Relaxed structures from a DFT study of O at the Σ11 (332)[1-10] symmetric tilt grain boundary in fcc Cu

They can include metastable forms and reference structures, such as a clean host or a free molecule. Learned potentials proposed many of the starting structures, and made any amorphous part.

A periodic cell (Cu248O), relaxed in r2SCAN with the first 40 atoms held:
249
Lattice="10.1135 0 0 5.0567 11.8591 0 0 0 24.1077" pbc="T T T"
Cu 1.264 0.145 0.593
Cu 3.793 0.145 0.593
Cu 6.321 0.145 0.593
Cu 8.849 0.145 0.593
Cu 2.528 2.314 0.646
Cu 5.057 2.314 0.646
Cu 7.585 2.314 0.646
Cu 10.113 2.314 0.646
Cu 3.793 4.415 1.07
Cu 6.321 4.415 1.07
Cu 8.849 4.415 1.07
Cu 11.377 4.415 1.07
Cu 5.057 6.715 1.414
Cu 7.585 6.715 1.414
Cu 10.113 6.715 1.414
Cu 12.641 6.715 1.414
Cu 6.321 8.959 1.498
Cu 8.849 8.959 1.498
Cu 11.377 8.959 1.498
Cu 13.906 8.959 1.498
Cu 3.793 3.03 22.609
Cu 6.321 3.03 22.609
Cu 8.849 3.03 22.609
Cu 11.377 3.03 22.609
Cu 2.528 0.786 22.694
Cu 5.057 0.786 22.694
Cu 7.585 0.786 22.694
Cu 10.113 0.786 22.694
Cu 6.321 10.344 23.037
Cu 8.849 10.344 23.037
Cu 11.377 10.344 23.037
Cu 13.906 10.344 23.037
Cu 3.793 6.074 23.515
Cu 6.321 6.074 23.515
Cu 8.849 6.074 23.515
Cu 11.377 6.074 23.515
Cu 5.057 8.244 23.462
Cu 7.585 8.244 23.462
Cu 10.113 8.244 23.462
Cu 12.641 8.244 23.462
Cu 5.058 10.946 2.36
Cu 7.585 10.945 2.359
Cu 10.114 10.947 2.361
Cu 12.643 10.946 2.36
Cu 1.264 1.31 2.692
Cu 3.793 1.312 2.691
Cu 6.323 1.312 2.691
Cu 8.852 1.311 2.691
Cu 2.528 3.454 2.984
Cu 5.057 3.454 2.984
Cu 7.585 3.454 2.984
Cu 10.113 3.455 2.986
Cu 3.793 5.652 3.298
Cu 6.321 5.652 3.298
Cu 8.85 5.652 3.296
Cu 11.378 5.651 3.296
Cu 5.057 7.88 3.58
Cu 7.585 7.881 3.578
Cu 10.114 7.881 3.578
Cu 12.643 7.88 3.579
Cu 6.321 9.933 4.181
Cu 8.849 9.934 4.179
Cu 11.379 9.934 4.18
Cu 13.907 9.933 4.182
Cu 2.527 0.233 4.599
Cu 5.058 0.236 4.6
Cu 7.588 0.234 4.598
Cu 10.115 0.23 4.605
Cu 1.265 2.413 4.912
Cu 3.793 2.414 4.915
Cu 6.322 2.414 4.915
Cu 8.85 2.412 4.913
Cu 2.529 4.594 5.211
Cu 5.058 4.594 5.212
Cu 7.586 4.595 5.21
Cu 10.114 4.597 5.216
Cu 3.795 6.784 5.524
Cu 6.323 6.785 5.524
Cu 8.851 6.786 5.52
Cu 11.38 6.786 5.521
Cu 5.059 8.894 6.027
Cu 7.587 8.895 6.025
Cu 10.115 8.897 6.022
Cu 12.645 8.894 6.026
Cu 6.324 11.01 6.518
Cu 8.849 11.018 6.505
Cu 11.383 11.018 6.506
Cu 13.908 11.01 6.518
Cu 2.53 1.342 6.83
Cu 5.059 1.345 6.834
Cu 7.589 1.343 6.831
Cu 10.116 1.343 6.827
Cu 3.795 3.524 7.134
Cu 6.325 3.524 7.134
Cu 8.853 3.521 7.129
Cu 11.382 3.521 7.129
Cu 2.531 5.703 7.44
Cu 5.06 5.703 7.446
Cu 7.588 5.702 7.44
Cu 10.115 5.707 7.447
Cu 3.797 7.857 7.876
Cu 6.323 7.857 7.876
Cu 8.851 7.86 7.876
Cu 11.381 7.859 7.875
Cu 7.583 9.928 8.449
Cu 10.116 9.946 8.419
Cu 12.65 9.927 8.449
Cu 5.059 9.921 8.454
Cu 1.261 0.283 8.739
Cu 3.789 0.287 8.739
Cu 6.326 0.288 8.74
Cu 8.855 0.283 8.739
Cu 2.532 2.473 9.062
Cu 5.06 2.476 9.069
Cu 7.588 2.472 9.062
Cu 10.116 2.47 9.058
Cu 3.795 4.614 9.363
Cu 6.321 4.612 9.363
Cu 8.848 4.603 9.354
Cu 11.382 4.604 9.352
Cu 5.058 6.832 9.702
Cu 7.575 6.815 9.691
Cu 10.116 6.781 9.674
Cu 12.654 6.817 9.69
Cu 8.794 8.921 10.413
Cu 11.435 8.922 10.409
Cu 3.805 8.836 10.53
Cu 6.311 8.837 10.53
Cu 5.057 11.078 10.632
Cu 7.576 11.086 10.633
Cu 10.114 11.114 10.623
Cu 12.653 11.089 10.632
Cu 1.271 1.495 10.97
Cu 3.797 1.504 10.983
Cu 6.327 1.504 10.984
Cu 8.854 1.495 10.97
Cu 2.541 3.582 11.415
Cu 5.059 3.596 11.417
Cu 7.578 3.581 11.413
Cu 10.116 3.572 11.41
Cu 8.819 5.688 11.48
Cu 11.411 5.688 11.479
Cu 3.798 5.766 11.475
Cu 6.319 5.765 11.475
O 10.119 7.805 11.551
Cu 6.317 11.709 12.648
Cu 8.847 11.7 12.646
Cu 11.381 11.699 12.646
Cu 13.91 11.71 12.648
Cu 5.058 9.531 12.688
Cu 7.568 9.535 12.695
Cu 12.661 9.536 12.693
Cu 10.113 9.56 12.736
Cu 3.803 7.427 13.136
Cu 6.311 7.428 13.134
Cu 8.81 7.385 13.185
Cu 11.419 7.382 13.187
Cu 2.539 5.111 13.488
Cu 5.057 5.12 13.481
Cu 7.575 5.111 13.488
Cu 10.114 5.089 13.494
Cu 1.269 2.872 13.56
Cu 3.797 2.873 13.559
Cu 6.322 2.873 13.559
Cu 8.849 2.87 13.56
Cu 2.53 0.893 14.426
Cu 5.058 0.894 14.423
Cu 7.586 0.893 14.426
Cu 10.115 0.894 14.428
Cu 6.32 10.537 14.751
Cu 8.849 10.532 14.75
Cu 11.379 10.532 14.751
Cu 13.908 10.537 14.751
Cu 5.058 8.397 15.048
Cu 7.583 8.394 15.048
Cu 12.646 8.394 15.05
Cu 10.114 8.388 15.059
Cu 3.796 6.192 15.364
Cu 6.319 6.192 15.364
Cu 8.85 6.181 15.372
Cu 11.379 6.181 15.373
Cu 2.533 3.955 15.649
Cu 5.06 3.96 15.643
Cu 7.587 3.954 15.648
Cu 10.117 3.952 15.658
Cu 1.266 1.904 16.25
Cu 3.796 1.903 16.246
Cu 6.321 1.903 16.246
Cu 8.851 1.904 16.25
Cu 5.059 11.613 16.673
Cu 7.589 11.613 16.669
Cu 10.115 11.612 16.671
Cu 12.642 11.612 16.669
Cu 6.325 9.437 16.977
Cu 8.851 9.437 16.98
Cu 11.38 9.437 16.981
Cu 13.907 9.437 16.978
Cu 5.058 7.257 17.271
Cu 7.585 7.255 17.275
Cu 10.115 7.253 17.28
Cu 12.644 7.255 17.277
Cu 3.795 5.063 17.584
Cu 6.324 5.063 17.584
Cu 8.852 5.06 17.59
Cu 11.382 5.061 17.591
Cu 2.53 2.949 18.089
Cu 7.585 2.949 18.089
Cu 10.114 2.949 18.092
Cu 5.058 2.952 18.086
Cu 1.265 0.838 18.59
Cu 3.792 0.84 18.59
Cu 6.32 0.84 18.591
Cu 8.848 0.838 18.59
Cu 5.058 10.507 18.899
Cu 7.586 10.509 18.9
Cu 10.114 10.509 18.901
Cu 12.643 10.509 18.901
Cu 3.793 8.328 19.194
Cu 6.32 8.328 19.193
Cu 8.849 8.328 19.194
Cu 11.377 8.328 19.195
Cu 5.057 6.149 19.499
Cu 7.585 6.148 19.503
Cu 10.114 6.147 19.504
Cu 12.642 6.148 19.504
Cu 3.792 3.996 19.929
Cu 6.321 3.996 19.928
Cu 8.849 3.995 19.931
Cu 11.378 3.995 19.931
Cu 2.528 1.943 20.53
Cu 5.056 1.944 20.53
Cu 7.584 1.943 20.53
Cu 10.113 1.942 20.529
Cu 6.322 11.573 20.813
Cu 8.851 11.573 20.814
Cu 11.379 11.573 20.813
Cu 13.908 11.572 20.813
Cu 5.058 9.374 21.126
Cu 7.586 9.374 21.125
Cu 10.114 9.374 21.126
Cu 12.643 9.374 21.125
Cu 3.794 7.232 21.414
Cu 6.322 7.232 21.413
Cu 8.851 7.233 21.414
Cu 11.379 7.233 21.415
Cu 2.529 5.013 21.75
Cu 5.057 5.014 21.747
Cu 7.585 5.013 21.749
Cu 10.114 5.013 21.749

A periodic cell (Cu248O), relaxed in r2SCAN with the first 40 atoms held:
249
Lattice="10.1135 0 0 5.0567 11.8591 0 0 0 24.1077" pbc="T T T"
Cu 1.264 0.145 0.593
Cu 3.793 0.145 0.593
Cu 6.321 0.145 0.593
Cu 8.849 0.145 0.593
Cu 2.528 2.314 0.646
Cu 5.057 2.314 0.646
Cu 7.585 2.314 0.646
Cu 10.113 2.314 0.646
Cu 3.793 4.415 1.07
Cu 6.321 4.415 1.07
Cu 8.849 4.415 1.07
Cu 11.377 4.415 1.07
Cu 5.057 6.715 1.414
Cu 7.585 6.715 1.414
Cu 10.113 6.715 1.414
Cu 12.641 6.715 1.414
Cu 6.321 8.959 1.498
Cu 8.849 8.959 1.498
Cu 11.377 8.959 1.498
Cu 13.906 8.959 1.498
Cu 3.793 3.03 22.609
Cu 6.321 3.03 22.609
Cu 8.849 3.03 22.609
Cu 11.377 3.03 22.609
Cu 2.528 0.786 22.694
Cu 5.057 0.786 22.694
Cu 7.585 0.786 22.694
Cu 10.113 0.786 22.694
Cu 6.321 10.344 23.037
Cu 8.849 10.344 23.037
Cu 11.377 10.344 23.037
Cu 13.906 10.344 23.037
Cu 3.793 6.074 23.515
Cu 6.321 6.074 23.515
Cu 8.849 6.074 23.515
Cu 11.377 6.074 23.515
Cu 5.057 8.244 23.462
Cu 7.585 8.244 23.462
Cu 10.113 8.244 23.462
Cu 12.641 8.244 23.462
Cu 5.056 10.939 2.353
Cu 7.585 10.939 2.353
Cu 10.113 10.941 2.358
Cu 12.641 10.941 2.358
Cu 1.264 1.299 2.688
Cu 3.793 1.298 2.693
Cu 6.32 1.296 2.696
Cu 8.847 1.298 2.692
Cu 2.528 3.439 2.977
Cu 5.056 3.437 2.978
Cu 7.583 3.437 2.978
Cu 10.112 3.439 2.976
Cu 3.792 5.636 3.289
Cu 6.321 5.636 3.287
Cu 8.849 5.636 3.289
Cu 11.377 5.638 3.291
Cu 5.055 7.861 3.575
Cu 7.586 7.861 3.575
Cu 10.114 7.866 3.577
Cu 12.641 7.866 3.577
Cu 6.319 9.907 4.162
Cu 8.848 9.917 4.173
Cu 11.377 9.919 4.177
Cu 13.905 9.917 4.173
Cu 2.526 0.206 4.592
Cu 5.054 0.208 4.61
Cu 7.582 0.208 4.609
Cu 10.11 0.206 4.591
Cu 1.263 2.39 4.902
Cu 3.792 2.389 4.908
Cu 6.319 2.387 4.915
Cu 8.846 2.389 4.907
Cu 2.529 4.569 5.198
Cu 5.059 4.569 5.198
Cu 7.584 4.568 5.198
Cu 10.113 4.569 5.198
Cu 3.792 6.755 5.509
Cu 6.322 6.75 5.51
Cu 8.852 6.755 5.508
Cu 11.379 6.76 5.513
Cu 5.053 8.857 6.006
Cu 7.589 8.857 6.006
Cu 10.115 8.871 6.015
Cu 12.641 8.871 6.016
Cu 6.32 10.954 6.481
Cu 8.845 10.973 6.52
Cu 11.377 10.979 6.529
Cu 13.908 10.974 6.52
Cu 2.53 1.306 6.807
Cu 5.057 1.312 6.836
Cu 7.587 1.313 6.835
Cu 10.112 1.306 6.805
Cu 3.802 3.5 7.116
Cu 6.324 3.498 7.126
Cu 8.847 3.5 7.115
Cu 11.381 3.496 7.111
Cu 2.531 5.67 7.427
Cu 5.058 5.667 7.431
Cu 7.59 5.667 7.431
Cu 10.117 5.67 7.425
Cu 3.786 7.812 7.849
Cu 6.322 7.81 7.837
Cu 8.857 7.812 7.848
Cu 11.378 7.823 7.855
Cu 5.053 9.841 8.451
Cu 7.587 9.841 8.451
Cu 10.111 9.87 8.469
Cu 12.642 9.87 8.469
Cu 1.263 0.179 8.659
Cu 3.787 0.236 8.734
Cu 8.853 0.235 8.733
Cu 6.32 0.25 8.751
Cu 10.104 2.448 9.007
Cu 2.545 2.45 9.006
Cu 5.067 2.463 9.052
Cu 7.582 2.463 9.053
Cu 11.379 4.599 9.338
Cu 3.798 4.598 9.356
Cu 6.323 4.603 9.359
Cu 8.848 4.597 9.355
Cu 5.058 6.816 9.667
Cu 7.582 6.815 9.667
Cu 10.115 6.806 9.675
Cu 12.638 6.808 9.676
Cu 3.784 8.768 10.574
Cu 6.318 8.77 10.575
Cu 8.852 8.767 10.576
Cu 11.374 8.787 10.562
Cu 5.038 10.986 10.616
Cu 7.601 10.984 10.616
Cu 10.116 11.029 10.631
Cu 12.635 11.029 10.631
Cu 1.273 1.267 10.743
Cu 3.836 1.458 10.918
Cu 8.815 1.454 10.918
Cu 6.325 1.494 10.972
Cu 2.623 3.629 11.361
Cu 5.074 3.592 11.432
Cu 7.572 3.591 11.433
Cu 10.021 3.628 11.362
Cu 3.799 5.783 11.462
Cu 6.32 5.787 11.458
Cu 8.842 5.78 11.462
Cu 11.377 5.775 11.465
O 1.266 2.513 12.159
Cu 6.317 11.662 12.628
Cu 8.845 11.693 12.628
Cu 11.375 11.697 12.632
Cu 13.904 11.69 12.628
Cu 5.05 9.527 12.702
Cu 7.586 9.527 12.705
Cu 10.117 9.529 12.704
Cu 12.634 9.528 12.702
Cu 3.792 7.442 13.13
Cu 6.316 7.438 13.134
Cu 8.842 7.442 13.128
Cu 11.373 7.432 13.131
Cu 2.54 5.188 13.502
Cu 5.06 5.164 13.481
Cu 7.579 5.163 13.481
Cu 10.099 5.186 13.503
Cu 6.321 2.926 13.593
Cu 3.82 2.957 13.676
Cu 8.821 2.958 13.678
Cu 11.375 2.993 13.982
Cu 2.535 0.87 14.438
Cu 5.051 0.913 14.394
Cu 7.588 0.914 14.393
Cu 10.103 0.871 14.437
Cu 8.85 10.555 14.748
Cu 11.376 10.562 14.748
Cu 13.901 10.553 14.749
Cu 6.319 10.552 14.753
Cu 5.055 8.418 15.047
Cu 7.583 8.418 15.047
Cu 10.111 8.42 15.044
Cu 12.639 8.419 15.044
Cu 3.803 6.239 15.38
Cu 6.319 6.232 15.371
Cu 8.835 6.239 15.379
Cu 11.375 6.232 15.377
Cu 5.064 4.021 15.677
Cu 7.575 4.022 15.677
Cu 2.548 4.058 15.745
Cu 10.092 4.058 15.746
Cu 3.789 1.948 16.228
Cu 6.32 1.94 16.221
Cu 8.852 1.949 16.227
Cu 1.263 1.937 16.268
Cu 5.058 11.64 16.681
Cu 7.586 11.64 16.681
Cu 10.113 11.651 16.659
Cu 12.644 11.651 16.658
Cu 6.322 9.465 16.978
Cu 8.851 9.468 16.976
Cu 11.379 9.468 16.975
Cu 13.906 9.468 16.976
Cu 5.059 7.293 17.286
Cu 7.582 7.293 17.286
Cu 10.111 7.289 17.28
Cu 12.642 7.287 17.281
Cu 3.803 5.111 17.624
Cu 6.321 5.106 17.606
Cu 8.839 5.112 17.625
Cu 11.378 5.116 17.641
Cu 2.532 2.981 18.105
Cu 5.057 2.978 18.08
Cu 7.584 2.978 18.079
Cu 10.109 2.981 18.105
Cu 1.264 0.868 18.597
Cu 3.792 0.868 18.584
Cu 6.319 0.868 18.58
Cu 8.847 0.869 18.583
Cu 5.057 10.532 18.902
Cu 7.585 10.532 18.903
Cu 10.113 10.537 18.892
Cu 12.641 10.537 18.892
Cu 3.789 8.355 19.196
Cu 6.318 8.357 19.2
Cu 8.848 8.354 19.195
Cu 11.375 8.354 19.195
Cu 5.058 6.179 19.52
Cu 7.58 6.179 19.52
Cu 10.108 6.18 19.525
Cu 12.643 6.18 19.526
Cu 3.796 4.014 19.938
Cu 6.32 4.013 19.926
Cu 8.844 4.014 19.937
Cu 11.376 4.014 19.944
Cu 2.529 1.958 20.536
Cu 5.056 1.958 20.53
Cu 7.583 1.958 20.529
Cu 10.111 1.958 20.535
Cu 6.321 11.587 20.815
Cu 8.85 11.589 20.809
Cu 11.378 11.589 20.808
Cu 13.906 11.589 20.809
Cu 5.055 9.39 21.126
Cu 7.585 9.39 21.126
Cu 10.112 9.393 21.122
Cu 12.64 9.393 21.122
Cu 3.793 7.252 21.423
Cu 6.32 7.251 21.424
Cu 8.847 7.252 21.424
Cu 11.376 7.252 21.424
Cu 2.53 5.021 21.756
Cu 5.058 5.02 21.752
Cu 7.582 5.021 21.752
Cu 10.112 5.021 21.756

A periodic cell (Cu248O), relaxed in r2SCAN with the first 40 atoms held:
249
Lattice="10.1135 0 0 5.0567 11.8591 0 0 0 24.1077" pbc="T T T"
Cu 1.264 0.145 0.593
Cu 3.793 0.145 0.593
Cu 6.321 0.145 0.593
Cu 8.849 0.145 0.593
Cu 2.528 2.314 0.646
Cu 5.057 2.314 0.646
Cu 7.585 2.314 0.646
Cu 10.113 2.314 0.646
Cu 3.793 4.415 1.07
Cu 6.321 4.415 1.07
Cu 8.849 4.415 1.07
Cu 11.377 4.415 1.07
Cu 5.057 6.715 1.414
Cu 7.585 6.715 1.414
Cu 10.113 6.715 1.414
Cu 12.641 6.715 1.414
Cu 6.321 8.959 1.498
Cu 8.849 8.959 1.498
Cu 11.377 8.959 1.498
Cu 13.906 8.959 1.498
Cu 3.793 3.03 22.609
Cu 6.321 3.03 22.609
Cu 8.849 3.03 22.609
Cu 11.377 3.03 22.609
Cu 2.528 0.786 22.694
Cu 5.057 0.786 22.694
Cu 7.585 0.786 22.694
Cu 10.113 0.786 22.694
Cu 6.321 10.344 23.037
Cu 8.849 10.344 23.037
Cu 11.377 10.344 23.037
Cu 13.906 10.344 23.037
Cu 3.793 6.074 23.515
Cu 6.321 6.074 23.515
Cu 8.849 6.074 23.515
Cu 11.377 6.074 23.515
Cu 5.057 8.244 23.462
Cu 7.585 8.244 23.462
Cu 10.113 8.244 23.462
Cu 12.641 8.244 23.462
Cu 5.058 10.946 2.357
Cu 7.583 10.947 2.355
Cu 10.112 10.946 2.352
Cu 12.643 10.946 2.353
Cu 1.263 1.303 2.695
Cu 3.79 1.304 2.692
Cu 6.321 1.306 2.692
Cu 8.85 1.305 2.692
Cu 2.528 3.442 2.98
Cu 5.056 3.445 2.981
Cu 7.585 3.446 2.981
Cu 10.112 3.443 2.98
Cu 3.793 5.642 3.288
Cu 6.32 5.645 3.293
Cu 8.849 5.643 3.288
Cu 11.378 5.641 3.283
Cu 5.058 7.878 3.573
Cu 7.582 7.878 3.572
Cu 10.11 7.878 3.57
Cu 12.643 7.878 3.57
Cu 6.32 9.936 4.178
Cu 8.845 9.932 4.165
Cu 11.375 9.933 4.162
Cu 13.908 9.931 4.168
Cu 2.524 0.223 4.609
Cu 5.052 0.225 4.596
Cu 7.587 0.225 4.598
Cu 10.114 0.223 4.61
Cu 1.262 2.401 4.913
Cu 3.791 2.399 4.914
Cu 6.32 2.401 4.915
Cu 8.848 2.4 4.915
Cu 2.527 4.578 5.197
Cu 5.056 4.58 5.202
Cu 7.585 4.58 5.203
Cu 10.113 4.578 5.197
Cu 3.793 6.773 5.5
Cu 6.32 6.774 5.512
Cu 8.846 6.773 5.501
Cu 11.377 6.771 5.487
Cu 5.059 8.89 6.008
Cu 7.581 8.891 6.008
Cu 10.109 8.896 5.996
Cu 12.643 8.896 5.996
Cu 6.319 10.994 6.542
Cu 8.833 11.007 6.513
Cu 11.376 11.023 6.496
Cu 13.92 11.004 6.514
Cu 2.52 1.333 6.839
Cu 5.046 1.333 6.833
Cu 7.593 1.333 6.833
Cu 10.119 1.332 6.84
Cu 3.792 3.51 7.128
Cu 6.321 3.511 7.129
Cu 8.85 3.51 7.128
Cu 11.378 3.51 7.128
Cu 2.529 5.676 7.412
Cu 5.057 5.685 7.425
Cu 7.583 5.685 7.426
Cu 10.11 5.676 7.412
Cu 3.792 7.834 7.828
Cu 6.319 7.844 7.837
Cu 8.844 7.832 7.829
Cu 11.376 7.808 7.788
Cu 10.05 9.921 8.36
Cu 12.698 9.924 8.359
Cu 5.057 9.88 8.499
Cu 7.578 9.88 8.498
Cu 6.318 0.353 8.732
Cu 1.262 0.268 8.768
Cu 3.777 0.281 8.753
Cu 8.861 0.281 8.752
Cu 2.526 2.476 9.065
Cu 5.053 2.481 9.071
Cu 7.589 2.481 9.073
Cu 10.116 2.476 9.066
Cu 3.798 4.608 9.353
Cu 6.318 4.624 9.352
Cu 8.839 4.607 9.352
Cu 11.376 4.61 9.358
Cu 10.098 6.789 9.619
Cu 12.65 6.791 9.62
Cu 5.057 6.839 9.656
Cu 7.579 6.839 9.656
O 11.377 9.879 9.851
Cu 6.317 8.809 10.588
Cu 3.819 8.719 10.698
Cu 8.815 8.722 10.694
Cu 5.065 11.056 10.661
Cu 7.573 11.055 10.66
Cu 10.044 11.103 10.684
Cu 12.709 11.108 10.68
Cu 1.268 1.525 10.987
Cu 3.792 1.517 10.989
Cu 6.324 1.529 11
Cu 8.857 1.516 10.989
Cu 11.373 8.337 11.058
Cu 2.527 3.637 11.401
Cu 5.051 3.634 11.402
Cu 7.589 3.634 11.402
Cu 10.113 3.636 11.401
Cu 3.79 5.823 11.45
Cu 8.847 5.821 11.45
Cu 6.319 5.806 11.45
Cu 11.375 5.834 11.465
Cu 5.058 9.568 12.739
Cu 7.573 9.567 12.738
Cu 6.316 11.746 12.666
Cu 8.835 11.736 12.672
Cu 11.374 11.729 12.67
Cu 13.91 11.738 12.674
Cu 10.092 9.569 12.823
Cu 12.652 9.569 12.823
Cu 3.78 7.456 13.141
Cu 6.316 7.452 13.132
Cu 8.852 7.455 13.142
Cu 11.372 7.395 13.264
Cu 1.262 2.894 13.53
Cu 3.792 2.898 13.536
Cu 6.319 2.904 13.534
Cu 8.846 2.896 13.533
Cu 2.528 5.133 13.469
Cu 10.107 5.132 13.469
Cu 5.052 5.155 13.458
Cu 7.584 5.154 13.457
Cu 2.524 0.935 14.443
Cu 5.054 0.931 14.438
Cu 7.581 0.931 14.44
Cu 10.111 0.934 14.443
Cu 6.317 10.572 14.769
Cu 8.835 10.579 14.792
Cu 11.373 10.575 14.797
Cu 13.912 10.579 14.792
Cu 5.054 8.418 15.054
Cu 7.581 8.419 15.053
Cu 10.103 8.418 15.101
Cu 12.645 8.416 15.101
Cu 3.786 6.21 15.353
Cu 6.318 6.21 15.35
Cu 8.85 6.209 15.352
Cu 11.374 6.181 15.398
Cu 2.528 3.966 15.633
Cu 5.055 3.977 15.621
Cu 7.585 3.976 15.621
Cu 10.111 3.965 15.633
Cu 1.262 1.929 16.266
Cu 3.794 1.931 16.261
Cu 6.318 1.933 16.258
Cu 8.845 1.929 16.262
Cu 5.059 11.642 16.693
Cu 7.579 11.643 16.693
Cu 10.11 11.643 16.695
Cu 12.641 11.642 16.695
Cu 6.32 9.457 16.985
Cu 8.844 9.46 16.999
Cu 11.377 9.459 17.008
Cu 13.909 9.458 17
Cu 5.055 7.268 17.269
Cu 7.583 7.268 17.268
Cu 10.11 7.263 17.291
Cu 12.641 7.263 17.291
Cu 3.792 5.073 17.573
Cu 6.32 5.074 17.57
Cu 8.849 5.073 17.573
Cu 11.377 5.062 17.595
Cu 2.528 2.965 18.097
Cu 5.056 2.971 18.093
Cu 7.582 2.97 18.093
Cu 10.109 2.965 18.097
Cu 1.261 0.859 18.61
Cu 3.79 0.858 18.605
Cu 6.319 0.86 18.605
Cu 8.847 0.858 18.605
Cu 5.057 10.523 18.911
Cu 7.582 10.522 18.911
Cu 10.111 10.523 18.915
Cu 12.641 10.523 18.915
Cu 3.792 8.336 19.2
Cu 6.318 8.337 19.192
Cu 8.845 8.336 19.199
Cu 11.375 8.335 19.204
Cu 5.056 6.155 19.495
Cu 7.583 6.155 19.494
Cu 10.112 6.152 19.505
Cu 12.641 6.152 19.505
Cu 3.791 4.007 19.93
Cu 6.319 4.009 19.928
Cu 8.847 4.008 19.93
Cu 11.376 4.002 19.936
Cu 2.528 1.955 20.54
Cu 5.055 1.956 20.538
Cu 7.583 1.956 20.538
Cu 10.11 1.955 20.54
Cu 6.321 11.579 20.82
Cu 8.849 11.58 20.82
Cu 11.377 11.58 20.82
Cu 13.906 11.58 20.819
Cu 5.057 9.377 21.128
Cu 7.584 9.377 21.128
Cu 10.112 9.377 21.13
Cu 12.642 9.377 21.13
Cu 3.794 7.233 21.414
Cu 6.322 7.234 21.411
Cu 8.849 7.233 21.413
Cu 11.378 7.234 21.417
Cu 5.057 5.017 21.749
Cu 7.584 5.017 21.749
Cu 2.529 5.015 21.752
Cu 10.113 5.014 21.752
